Relaxed structures from a DFT study of a Si dangling bond (backed by two Si and one Ge, a centre of the Pb family) near the interface of SiO2 on Si0.75Ge0.25(001) strained to Si

They can include metastable forms and reference structures, such as a clean host or a free molecule. Learned potentials proposed many of the starting structures, and made any amorphous part.

A reaction's end (Ge20H7O69Si113, net moment 1 μB), relaxed in r2SCAN under constraints:
209
Lattice="10.8886 0 0 0 10.8886 0 0.5327 0.1803 30.2467" pbc="T T T"
O 2.818 8.199 0.149
O 8.33 2.713 0.243
Si 4.411 4.118 0.632
Si 1.661 7.104 0.591
Si 3.939 9.321 0.626
Si 1.288 1.283 0.707
Si 9.147 9.108 0.74
Si 7.253 1.569 0.758
Si 9.447 3.782 0.829
Si 7.457 7.381 0.752
Si 2.817 5.417 1.839
Si 5.585 8.205 1.936
Si 2.831 0.042 1.967
Si 8.326 5.527 1.96
Si 0.099 8.206 1.96
Si 5.687 2.773 2.05
Si 8.294 10.852 2.089
Si 0.05 2.61 2.172
Si 4.219 1.407 3.32
Si 1.505 4.073 3.311
Si 4.207 6.777 3.252
Si 1.473 9.556 3.338
Si 7.004 4.154 3.392
Si 9.704 6.809 3.369
Si 6.855 9.553 3.402
Si 9.616 1.28 3.513
Si 2.873 8.174 4.646
Si 2.878 2.763 4.704
Ge 5.536 5.449 4.737
Si 8.299 8.189 4.704
Si 8.314 2.758 4.774
Ge 0.143 5.413 4.753
Ge 0.126 10.823 4.835
Ge 5.511 10.913 4.783
Ge 1.521 1.398 6.144
Ge 1.538 6.836 6.123
Ge 6.946 6.842 6.139
Si 4.156 9.502 6.133
Ge 6.932 1.412 6.17
Si 4.193 4.08 6.15
Si 9.665 4.061 6.172
Si 9.611 9.479 6.185
Si 5.549 2.758 7.544
Si 2.87 5.448 7.534
Si 8.304 5.431 7.514
Si 5.544 8.196 7.521
Si 11.005 8.154 7.525
Si 2.845 10.874 7.524
Si 8.293 10.888 7.54
Si 11.016 2.727 7.551
Si 4.185 1.38 8.865
Si 9.638 1.372 8.911
Si 1.513 4.071 8.888
Si 6.949 4.085 8.894
Si 4.205 6.832 8.904
Si 9.652 6.791 8.875
Si 1.478 9.516 8.881
Si 6.916 9.537 8.889
Si 8.294 8.162 10.212
Si 2.88 2.738 10.263
Si 8.298 2.747 10.288
Ge 5.572 5.439 10.285
Ge 11.002 5.403 10.267
Si 2.849 8.202 10.269
Ge 5.523 10.91 10.266
Ge 10.994 10.861 10.29
Si 9.593 9.474 11.638
Ge 1.531 1.372 11.675
Ge 6.888 1.417 11.7
Si 4.216 4.066 11.685
Si 9.653 4.064 11.701
Ge 1.511 6.794 11.668
Ge 6.976 6.832 11.691
Si 4.163 9.567 11.68
Si 11.036 2.718 13.045
Si 10.932 8.106 13.002
Si 5.555 8.235 12.994
Si 8.222 10.823 12.98
Si 2.909 5.43 13.059
Si 8.331 5.432 13.093
Si 2.855 10.905 13.131
Si 5.529 2.783 13.158
Si 9.604 1.286 14.247
Si 1.415 9.431 14.311
Si 1.551 4.06 14.402
Si 4.268 6.877 14.364
Si 6.877 9.528 14.424
Si 6.97 4.136 14.499
Si 9.643 6.803 14.495
Si 4.176 1.421 14.561
Si 10.894 10.751 15.587
Si 8.364 2.648 15.693
Si 2.801 8.147 15.685
Ge 11.085 5.413 15.811
Ge 5.766 5.739 15.847
Si 8.268 8.221 15.803
Si 3.016 2.979 15.944
Ge 5.575 10.917 15.9
O 1.067 0.892 16.299
Si 10.06 3.623 16.969
Si 4.203 4.602 17.089
Si 1.81 6.575 17.117
Si 3.956 9.597 17.075
Si 9.412 9.758 17.096
Si 7.291 1.163 17.151
Si 0.789 2.013 17.437
O 2.292 2.645 17.441
Ge 6.934 7.187 17.503
O 3.023 5.609 17.652
O 8.36 10.905 17.65
H 3.012 10.524 17.769
H 9.629 3.992 18.33
O 5.007 3.98 18.363
O 1.102 7.226 18.431
O 9.986 8.973 18.421
O 6.798 2.017 18.452
Si 5.33 8.573 18.614
O 11.156 1.221 18.751
Si 6.314 3.412 19.116
O 7.539 4.484 19.153
O 9.591 6.42 19.184
Si 10.63 7.678 19.167
H 2.905 0.823 19.33
Si 8.009 6.035 19.379
O 5.908 9.874 19.46
O 4.755 7.537 19.761
Si 10.918 1.243 20.346
O 5.853 3.115 20.62
O 9.333 1.189 20.731
O 11.039 8.14 20.662
O 0.684 2.609 20.877
O 7.754 6.344 20.968
Si 5.642 10.41 20.972
O 0.702 10.781 20.956
O 4.663 0.799 21.077
O 3.269 2.986 21.256
Si 4.564 7.668 21.371
Si 4.726 2.362 21.493
O 1.588 4.974 21.629
Si 10.943 9.446 21.613
O 7.052 10.879 21.576
O 3.038 7.272 21.724
Si 1.783 3.354 21.789
O 4.939 9.193 21.789
Si 8.601 0.261 21.853
O 9.368 9.725 21.886
O 5.521 6.664 22.19
Si 7.026 6.124 22.406
Si 2.327 6.078 22.552
O 7.016 4.567 22.873
O 5.22 2.561 23.023
O 0.808 9.17 23.006
O 8.731 0.988 23.282
O 1.507 2.829 23.289
O 3.472 5.253 23.347
O 7.705 6.991 23.595
O 1.335 6.695 23.662
Si 6.224 3.531 23.848
H 1.966 3.229 24.035
Si 0.67 8.071 24.181
O 10.02 7.769 24.48
Si 8.09 1.224 24.738
O 7.217 2.588 24.703
O 5.361 4.411 24.9
Si 3.924 5.137 24.884
Si 8.584 7.239 24.931
O 7.181 10.819 25.147
O 2.765 4.206 25.544
O 1.367 8.619 25.513
O 4.025 6.595 25.56
O 8.728 5.832 25.739
O 9.324 1.438 25.759
O 7.957 8.383 25.902
O 5.437 8.84 25.944
Si 6.881 9.57 26.148
H 2.82 10.615 26.074
O 0.759 2.703 26.382
Si 4.537 7.679 26.651
Si 2.142 9.454 26.659
Si 2.036 3.579 26.843
Si 10.158 2.25 26.873
O 9.357 3.626 27.208
Si 8.968 5.205 27.214
O 3.25 8.428 27.293
O 3.109 2.629 27.583
O 5.28 4.167 27.649
O 6.925 10.195 27.649
O 1.626 4.804 27.804
O 5.395 6.848 27.757
O 1.085 9.978 27.77
O 10.178 6.047 27.921
O 5.369 1.46 27.964
O 7.598 5.375 28.047
O 10.355 1.216 28.112
Si 4.565 2.832 28.25
Si 6.016 5.46 28.324
Si 6.153 0.248 28.716
Si 0.577 5.55 28.779
Si 11.023 10.786 28.798
O 9.913 9.766 29.409
O 1.379 6.753 29.502
O 5.101 10.211 29.533
H 7.707 7.329 29.563
O 7.221 0.952 29.696
O 4.424 3.125 29.839
O 10.918 4.471 29.842
O 5.765 5.377 29.931
H 2.345 2.416 29.972
O 0.969 0.349 30.102

A reaction's end (Ge20H7O69Si113, net moment 1 μB), relaxed in r2SCAN:
209
Lattice="10.8886 0 0 0 10.8886 0 0.5327 0.1803 30.2467" pbc="T T T"
O 8.337 2.706 0.248
O 2.825 8.194 0.156
Si 4.413 4.113 0.639
Si 1.668 7.098 0.598
Si 3.946 9.317 0.631
Si 1.292 1.275 0.709
Si 9.153 9.101 0.746
Si 7.259 1.563 0.762
Si 9.453 3.775 0.836
Si 7.463 7.375 0.758
Si 2.823 5.413 1.848
Si 5.591 8.2 1.941
Si 2.836 0.037 1.971
Si 8.331 5.521 1.965
Si 0.106 8.2 1.966
Si 5.693 2.767 2.053
Si 8.302 10.847 2.093
Si 0.057 2.603 2.177
Si 4.225 1.401 3.324
Si 1.511 4.067 3.316
Si 4.214 6.774 3.259
Si 1.479 9.551 3.343
Si 7.01 4.149 3.396
Si 9.71 6.803 3.374
Si 6.863 9.548 3.405
Si 9.622 1.274 3.518
Si 2.885 2.758 4.708
Ge 5.543 5.445 4.742
Si 2.88 8.17 4.654
Si 8.307 8.184 4.708
Si 8.321 2.753 4.779
Ge 0.149 5.407 4.757
Ge 0.133 10.818 4.84
Ge 5.52 10.908 4.785
Ge 1.529 1.394 6.149
Ge 1.545 6.83 6.127
Ge 6.954 6.839 6.143
Si 4.166 9.499 6.138
Ge 6.939 1.407 6.174
Si 4.199 4.076 6.154
Si 9.672 4.057 6.178
Si 9.619 9.474 6.188
Si 5.556 2.755 7.547
Si 2.877 5.442 7.54
Si 8.312 5.428 7.518
Si 11.013 8.149 7.528
Si 5.551 8.19 7.527
Si 2.859 10.876 7.528
Si 8.301 10.882 7.544
Si 0.136 2.724 7.557
Si 4.192 1.387 8.876
Si 9.647 1.366 8.913
Si 1.521 4.067 8.896
Si 6.957 4.081 8.895
Si 4.213 6.824 8.909
Si 9.659 6.789 8.88
Si 1.496 9.509 8.875
Si 6.922 9.533 8.893
Si 8.3 8.159 10.218
Si 2.891 2.747 10.282
Si 8.306 2.744 10.287
Ge 5.579 5.429 10.29
Ge 11.01 5.403 10.272
Si 2.858 8.195 10.273
Ge 5.529 10.909 10.269
Ge 11.017 10.855 10.278
Si 9.621 9.469 11.624
Ge 1.543 1.361 11.677
Ge 6.893 1.419 11.699
Si 4.224 4.08 11.716
Si 9.659 4.061 11.7
Ge 1.519 6.791 11.677
Ge 6.977 6.824 11.694
Si 4.172 9.562 11.681
Si 8.261 10.834 12.947
Si 11.049 2.716 13.035
Si 10.934 8.095 13.008
Si 5.564 8.236 12.997
Si 8.331 5.422 13.094
Si 2.924 5.464 13.095
Si 2.858 10.885 13.137
Si 5.533 2.768 13.177
Si 9.612 1.298 14.243
Si 1.408 9.425 14.321
Si 1.569 4.043 14.393
Si 4.267 6.941 14.421
Si 6.942 9.518 14.379
Si 6.967 4.136 14.51
Si 9.644 6.784 14.5
Si 4.184 1.379 14.577
Si 10.892 10.758 15.578
Si 8.374 2.652 15.694
Ge 11.082 5.374 15.791
Si 2.771 8.196 15.762
Si 8.276 8.215 15.805
Ge 5.695 10.922 15.831
Si 3.025 2.953 15.939
Ge 5.76 5.748 15.851
O 1.074 0.876 16.31
Si 10.068 3.609 16.982
Si 4.199 4.588 17.07
Si 1.778 6.53 17.101
Si 9.428 9.755 17.09
Si 7.327 1.161 17.162
H 3.552 0.104 17.408
Si 0.803 2.004 17.445
O 2.307 2.632 17.44
Ge 6.868 7.243 17.486
O 3.016 5.589 17.628
Si 3.401 9.525 17.579
O 8.396 10.91 17.67
O 4.988 3.949 18.343
H 9.632 3.997 18.337
O 6.814 2.021 18.449
O 1.049 7.101 18.439
O 10.029 8.968 18.397
H 2.268 9.399 18.549
Si 5.268 8.614 18.641
O 11.199 1.218 18.77
Si 6.309 3.419 19.097
O 7.508 4.517 19.104
O 9.521 6.447 19.179
Si 10.611 7.655 19.16
Si 7.94 6.074 19.369
O 5.92 9.901 19.451
O 4.843 7.524 19.815
Si 10.923 1.252 20.358
O 5.859 3.14 20.608
O 11.034 8.133 20.647
O 9.334 1.207 20.728
O 0.683 2.62 20.891
O 4.636 0.831 21.012
O 7.69 6.347 20.963
Si 5.631 10.452 20.955
O 0.693 10.783 20.967
O 3.266 3.024 21.232
Si 4.588 7.699 21.41
Si 4.718 2.385 21.463
O 1.584 4.997 21.637
Si 10.919 9.441 21.594
O 7.032 10.938 21.571
O 3.056 7.289 21.732
Si 8.593 0.271 21.838
Si 1.785 3.377 21.788
O 4.926 9.245 21.785
O 9.335 9.72 21.833
O 5.532 6.737 22.294
Si 7.025 6.141 22.431
Si 2.337 6.096 22.556
O 6.994 4.58 22.882
O 5.211 2.558 22.998
O 0.762 9.171 22.998
O 8.751 0.96 23.284
O 1.529 2.842 23.288
O 3.477 5.259 23.348
O 7.782 6.982 23.59
O 1.352 6.716 23.67
Si 6.211 3.52 23.838
H 1.978 3.251 24.035
Si 0.687 8.091 24.192
O 10.058 7.773 24.569
Si 8.094 1.212 24.73
O 7.213 2.57 24.674
O 5.346 4.378 24.906
Si 3.922 5.13 24.886
Si 8.61 7.231 24.956
O 7.186 10.807 25.146
O 2.752 4.208 25.541
O 1.432 8.678 25.48
O 4.036 6.582 25.571
O 9.319 1.44 25.76
O 8.729 5.819 25.757
O 7.95 8.369 25.912
O 5.435 8.837 25.949
H 2.875 10.644 26.149
Si 6.88 9.563 26.151
O 0.759 2.695 26.388
Si 4.543 7.671 26.66
Si 2.174 9.469 26.676
Si 2.035 3.575 26.844
Si 10.158 2.241 26.877
O 9.362 3.616 27.225
Si 8.973 5.195 27.232
O 3.257 8.414 27.307
O 3.116 2.628 27.579
O 6.925 10.193 27.65
O 5.286 4.166 27.657
O 1.629 4.797 27.809
O 5.409 6.846 27.765
O 1.088 9.964 27.774
O 10.182 6.04 27.935
O 5.373 1.459 27.972
O 10.355 1.2 28.111
O 7.605 5.364 28.068
Si 4.568 2.831 28.253
Si 6.022 5.456 28.335
Si 6.156 0.245 28.72
Si 0.585 5.542 28.788
Si 11.027 10.775 28.801
O 9.918 9.755 29.413
O 1.387 6.745 29.51
O 5.106 10.208 29.537
H 7.712 7.326 29.569
O 7.227 0.945 29.7
O 4.423 3.125 29.842
O 10.928 4.462 29.851
O 5.766 5.375 29.941
H 2.349 2.405 29.973
O 0.972 0.342 30.105

A reaction's end (Ge20H7O69Si113, net moment 1 μB), relaxed in r2SCAN:
209
Lattice="10.8886 0 0 0 10.8886 0 0.5327 0.1803 30.2467" pbc="T T T"
O 2.825 8.224 0.13
O 8.339 2.736 0.225
Si 4.41 4.143 0.616
Si 1.666 7.129 0.572
Si 3.946 9.346 0.606
Si 1.291 1.308 0.688
Si 7.26 1.594 0.738
Si 7.463 7.405 0.736
Si 9.152 9.13 0.724
Si 9.453 3.807 0.813
Si 2.821 5.443 1.824
Si 2.837 0.067 1.946
Si 8.332 5.552 1.943
Si 0.106 8.231 1.942
Si 5.592 8.231 1.918
Si 5.693 2.798 2.029
Si 8.301 10.878 2.07
Si 0.059 2.638 2.155
Si 4.215 6.803 3.234
Si 4.226 1.431 3.3
Si 1.512 4.099 3.296
Si 1.481 9.581 3.319
Si 7.011 4.178 3.373
Si 9.712 6.833 3.351
Si 6.863 9.579 3.383
Si 9.624 1.305 3.494
Si 2.882 8.199 4.628
Si 2.888 2.788 4.686
Ge 0.151 5.439 4.736
Ge 5.545 5.474 4.718
Si 8.309 8.215 4.685
Ge 5.52 0.05 4.764
Si 8.323 2.783 4.754
Ge 0.136 10.848 4.816
Ge 1.533 1.422 6.125
Si 4.203 4.106 6.132
Ge 1.548 6.862 6.105
Ge 6.957 6.867 6.12
Si 4.167 9.527 6.113
Ge 6.943 1.437 6.151
Si 9.675 4.086 6.154
Si 9.622 9.504 6.166
Si 0.139 2.752 7.532
Si 5.561 2.784 7.525
Si 2.881 5.474 7.516
Si 8.316 5.457 7.495
Si 5.556 8.221 7.502
Si 11.016 8.181 7.507
Si 2.859 10.899 7.505
Si 8.305 10.914 7.521
Si 4.199 1.405 8.846
Si 9.652 1.397 8.892
Si 1.526 4.096 8.869
Si 6.962 4.111 8.875
Si 9.664 6.817 8.856
Si 4.217 6.858 8.885
Si 1.492 9.541 8.861
Si 6.929 9.562 8.87
Si 2.895 2.762 10.243
Ge 11.015 5.429 10.247
Si 8.308 8.189 10.195
Ge 5.539 10.937 10.248
Si 8.313 2.774 10.268
Ge 5.585 5.466 10.266
Si 2.862 8.226 10.251
Ge 11.012 10.887 10.269
Si 9.615 9.497 11.617
Ge 1.546 1.399 11.658
Ge 6.909 1.442 11.681
Si 4.233 4.09 11.665
Si 9.668 4.091 11.683
Ge 1.526 6.815 11.65
Ge 6.989 6.859 11.673
Si 4.176 9.595 11.658
Si 11.053 2.748 13.028
Si 2.925 5.451 13.04
Si 10.949 8.127 12.985
Si 5.566 8.264 12.974
Si 8.251 10.851 12.959
Si 5.55 2.809 13.137
Si 8.345 5.459 13.076
Si 2.87 10.931 13.114
Si 9.629 1.316 14.235
Si 4.279 6.906 14.342
Si 1.431 9.455 14.292
Si 1.568 4.086 14.391
Si 6.901 9.557 14.392
Si 4.195 1.45 14.536
Si 6.986 4.163 14.484
Si 9.657 6.826 14.48
Si 10.914 10.772 15.572
Si 8.387 2.679 15.679
Si 2.819 8.184 15.68
Ge 11.103 5.44 15.803
Ge 5.776 5.77 15.824
Si 8.274 8.245 15.783
Si 3.036 2.999 15.929
Ge 5.599 10.95 15.872
O 1.098 0.88 16.315
Si 10.094 3.636 16.96
Si 3.993 9.635 17.029
Si 7.31 1.193 17.13
Si 4.214 4.633 17.066
Si 1.824 6.609 17.112
Si 9.421 9.782 17.069
Si 0.826 2.019 17.436
O 2.331 2.645 17.43
Ge 6.94 7.213 17.484
O 3.034 5.634 17.638
O 8.379 10.935 17.63
O 5.025 4.013 18.334
H 9.661 4.002 18.322
O 6.81 2.042 18.431
O 1.115 7.249 18.432
O 10 8.998 18.391
Si 5.337 8.622 18.595
O 11.209 1.246 18.767
Si 6.324 3.437 19.093
O 7.553 4.505 19.139
O 9.598 6.453 19.173
Si 10.636 7.712 19.154
Si 8.018 6.059 19.366
O 5.943 9.903 19.446
O 4.764 7.581 19.739
H 2.651 9.259 19.694
H 2.673 9.919 20.034
Si 10.896 1.306 20.348
O 5.84 3.138 20.591
O 11.032 8.198 20.645
O 9.302 1.248 20.695
O 0.644 2.681 20.874
Si 5.631 10.46 20.942
O 4.618 0.828 21
O 7.759 6.363 20.955
O 0.66 10.859 21.006
O 3.243 3.02 21.211
Si 4.574 7.714 21.35
Si 4.698 2.386 21.445
O 1.589 5.03 21.604
Si 10.901 9.495 21.604
O 7.015 10.982 21.567
O 3.048 7.319 21.708
Si 8.576 0.316 21.82
Si 1.77 3.41 21.767
O 4.958 9.236 21.774
O 9.314 9.762 21.828
O 5.525 6.702 22.167
Si 7.02 6.143 22.387
Si 2.334 6.127 22.532
O 6.991 4.582 22.843
O 5.191 2.574 22.979
O 0.748 9.212 23.004
O 8.749 1.012 23.26
O 1.508 2.885 23.269
O 3.472 5.29 23.325
O 1.345 6.744 23.642
O 7.702 6.997 23.584
Si 6.2 3.538 23.809
H 1.972 3.283 24.014
Si 0.655 8.103 24.172
O 10.015 7.768 24.484
Si 8.09 1.244 24.709
O 7.197 2.593 24.658
O 5.344 4.409 24.874
Si 3.92 5.159 24.862
Si 8.575 7.246 24.924
O 7.191 10.831 25.117
O 2.751 4.238 25.518
O 4.037 6.613 25.542
O 1.357 8.659 25.498
O 9.314 1.473 25.74
O 8.712 5.84 25.732
O 7.948 8.394 25.889
O 5.433 8.869 25.926
Si 6.88 9.592 26.126
H 2.829 10.639 26.063
O 0.755 2.728 26.368
Si 4.539 7.702 26.633
Si 2.144 9.48 26.645
Si 2.033 3.606 26.822
Si 10.154 2.273 26.857
O 9.355 3.646 27.206
Si 8.966 5.224 27.209
O 3.247 8.444 27.271
O 3.113 2.659 27.556
O 5.283 4.197 27.632
O 6.926 10.226 27.623
O 5.402 6.878 27.74
O 1.628 4.83 27.786
O 1.094 10.004 27.762
O 5.372 1.49 27.948
O 10.179 6.07 27.905
O 7.6 5.397 28.049
O 10.352 1.232 28.09
Si 4.566 2.862 28.23
Si 6.017 5.488 28.311
Si 6.157 0.276 28.695
Si 0.581 5.575 28.761
Si 11.023 10.808 28.784
O 9.916 9.784 29.39
O 1.383 6.779 29.484
H 7.713 7.355 29.547
O 5.108 10.236 29.512
O 7.227 0.977 29.675
O 4.421 3.155 29.818
O 10.924 4.496 29.826
H 2.347 2.432 29.945
O 5.759 5.408 29.917
O 0.96 0.376 30.093

A reaction's end (Ge20H7O69Si113, net moment 1 μB), relaxed in r2SCAN under constraints:
209
Lattice="10.8886 0 0 0 10.8886 0 0.5327 0.1803 30.2467" pbc="T T T"
O 2.821 8.211 0.143
O 8.334 2.725 0.237
Si 4.414 4.13 0.627
Si 1.663 7.116 0.585
Si 3.942 9.334 0.62
Si 1.291 1.296 0.702
Si 7.46 7.394 0.746
Si 9.15 9.12 0.734
Si 7.256 1.582 0.752
Si 9.45 3.794 0.824
Si 2.82 5.429 1.833
Si 5.588 8.217 1.93
Si 2.834 0.055 1.961
Si 5.69 2.785 2.045
Si 8.328 5.54 1.954
Si 0.102 8.218 1.954
Si 8.297 10.865 2.083
Si 0.053 2.623 2.166
Si 4.21 6.79 3.246
Si 4.222 1.419 3.315
Si 1.508 4.086 3.305
Si 1.476 9.569 3.332
Si 7.007 4.167 3.386
Si 9.706 6.821 3.363
Si 6.858 9.566 3.396
Si 9.618 1.293 3.508
Si 2.876 8.186 4.641
Si 2.881 2.775 4.698
Ge 0.145 5.425 4.747
Ge 5.539 5.461 4.731
Si 8.302 8.202 4.698
Ge 5.514 0.036 4.777
Si 8.316 2.771 4.768
Ge 0.129 10.835 4.829
Ge 1.524 1.41 6.138
Si 4.195 4.093 6.144
Ge 1.541 6.849 6.117
Ge 6.949 6.855 6.133
Si 4.158 9.514 6.127
Ge 6.935 1.425 6.164
Si 9.667 4.074 6.167
Si 9.614 9.492 6.179
Si 11.018 2.739 7.545
Si 5.551 2.771 7.538
Si 8.307 5.444 7.508
Si 2.872 5.46 7.528
Si 5.546 8.208 7.515
Si 11.008 8.167 7.519
Si 2.848 10.886 7.518
Si 8.296 10.9 7.534
Si 4.188 1.393 8.859
Si 9.64 1.384 8.905
Si 1.516 4.083 8.882
Si 6.952 4.098 8.888
Si 4.207 6.844 8.898
Si 9.654 6.804 8.869
Si 1.48 9.528 8.875
Si 6.918 9.549 8.882
Si 8.297 8.175 10.206
Si 2.882 2.75 10.257
Si 8.3 2.759 10.282
Ge 11.004 5.416 10.261
Ge 5.574 5.452 10.279
Si 2.851 8.214 10.263
Ge 5.526 10.922 10.26
Ge 10.996 10.873 10.284
Si 9.595 9.486 11.633
Ge 1.533 1.384 11.669
Ge 6.89 1.429 11.694
Si 4.218 4.079 11.679
Si 9.655 4.077 11.695
Ge 1.513 6.807 11.662
Ge 6.978 6.845 11.685
Si 4.165 9.579 11.674
Si 11.038 2.73 13.039
Si 10.934 8.118 12.996
Si 5.557 8.247 12.988
Si 8.224 10.835 12.975
Si 2.911 5.442 13.052
Si 8.333 5.444 13.087
Si 2.857 10.917 13.125
Si 5.532 2.795 13.152
Si 9.605 1.299 14.242
Si 1.417 9.443 14.305
Si 1.553 4.073 14.395
Si 4.271 6.889 14.357
Si 6.879 9.541 14.419
Si 6.971 4.148 14.494
Si 9.644 6.816 14.489
Si 4.178 1.433 14.554
Si 10.896 10.763 15.581
Si 8.366 2.661 15.687
Si 2.804 8.159 15.678
Ge 11.087 5.426 15.805
Ge 5.768 5.751 15.841
Si 8.269 8.234 15.797
Si 3.018 2.991 15.936
Ge 5.576 10.93 15.895
O 1.069 0.905 16.292
Si 10.063 3.636 16.964
Si 7.293 1.176 17.144
Si 4.205 4.614 17.083
Si 1.812 6.587 17.111
Si 3.955 9.609 17.068
Si 9.415 9.771 17.091
Si 0.792 2.026 17.431
O 2.295 2.658 17.433
Ge 6.934 7.2 17.497
O 3.024 5.62 17.645
O 8.362 10.918 17.644
H 3.003 10.531 17.751
H 9.632 4.004 18.325
O 6.8 2.03 18.446
O 5.008 3.992 18.357
O 1.104 7.239 18.424
O 9.989 8.986 18.416
Si 5.33 8.585 18.609
O 11.161 1.233 18.745
Si 6.317 3.424 19.11
O 7.541 4.497 19.146
O 9.593 6.434 19.176
Si 10.632 7.691 19.16
H 2.905 0.936 19.37
Si 8.011 6.049 19.373
O 5.909 9.886 19.455
O 4.755 7.549 19.755
Si 10.923 1.254 20.34
O 5.857 3.127 20.615
O 9.338 1.199 20.724
O 11.041 8.152 20.656
O 0.69 2.618 20.873
O 0.708 10.791 20.95
O 7.757 6.357 20.962
Si 5.645 10.421 20.967
O 4.668 0.811 21.074
O 3.275 3.001 21.251
Si 4.566 7.679 21.365
Si 4.731 2.375 21.488
O 1.591 4.984 21.625
Si 10.948 9.457 21.608
O 7.057 10.887 21.569
O 3.04 7.283 21.719
Si 8.606 0.273 21.847
Si 1.788 3.365 21.785
O 4.941 9.205 21.784
O 9.373 9.737 21.884
O 5.524 6.675 22.183
Si 7.029 6.137 22.4
Si 2.33 6.089 22.548
O 7.021 4.58 22.868
O 5.224 2.575 23.018
O 0.814 9.18 23
O 8.732 1.002 23.275
O 1.516 2.837 23.285
O 3.475 5.265 23.343
O 7.706 7.005 23.59
O 1.338 6.705 23.657
Si 6.229 3.545 23.843
H 1.974 3.239 24.031
Si 0.673 8.082 24.175
O 10.022 7.782 24.472
Si 8.093 1.237 24.732
O 7.221 2.601 24.699
O 5.366 4.425 24.895
Si 3.928 5.149 24.88
Si 8.587 7.252 24.925
O 7.184 10.831 25.141
O 2.769 4.217 25.539
O 1.368 8.629 25.509
O 4.027 6.608 25.555
O 8.731 5.845 25.733
O 9.328 1.45 25.753
O 7.961 8.396 25.896
O 5.44 8.853 25.939
Si 6.884 9.583 26.142
H 2.822 10.625 26.065
O 0.763 2.716 26.376
Si 4.54 7.691 26.646
Si 2.144 9.466 26.653
Si 2.039 3.591 26.838
Si 10.162 2.263 26.867
O 9.36 3.638 27.202
Si 8.971 5.217 27.208
O 3.253 8.441 27.287
O 3.111 2.64 27.579
O 5.282 4.179 27.644
O 6.928 10.208 27.643
O 1.629 4.816 27.798
O 5.398 6.86 27.752
O 1.087 9.991 27.764
O 10.18 6.059 27.915
O 5.372 1.472 27.959
O 7.6 5.386 28.041
O 10.357 1.229 28.106
Si 4.568 2.844 28.245
Si 6.019 5.471 28.318
Si 6.156 0.26 28.711
Si 0.581 5.562 28.773
Si 11.026 10.799 28.792
O 9.916 9.779 29.403
O 1.381 6.765 29.497
O 5.105 10.223 29.527
H 7.71 7.342 29.557
O 7.224 0.964 29.69
O 4.427 3.137 29.833
O 10.921 4.483 29.836
O 5.768 5.389 29.926
H 2.348 2.428 29.967
O 0.972 0.362 30.097
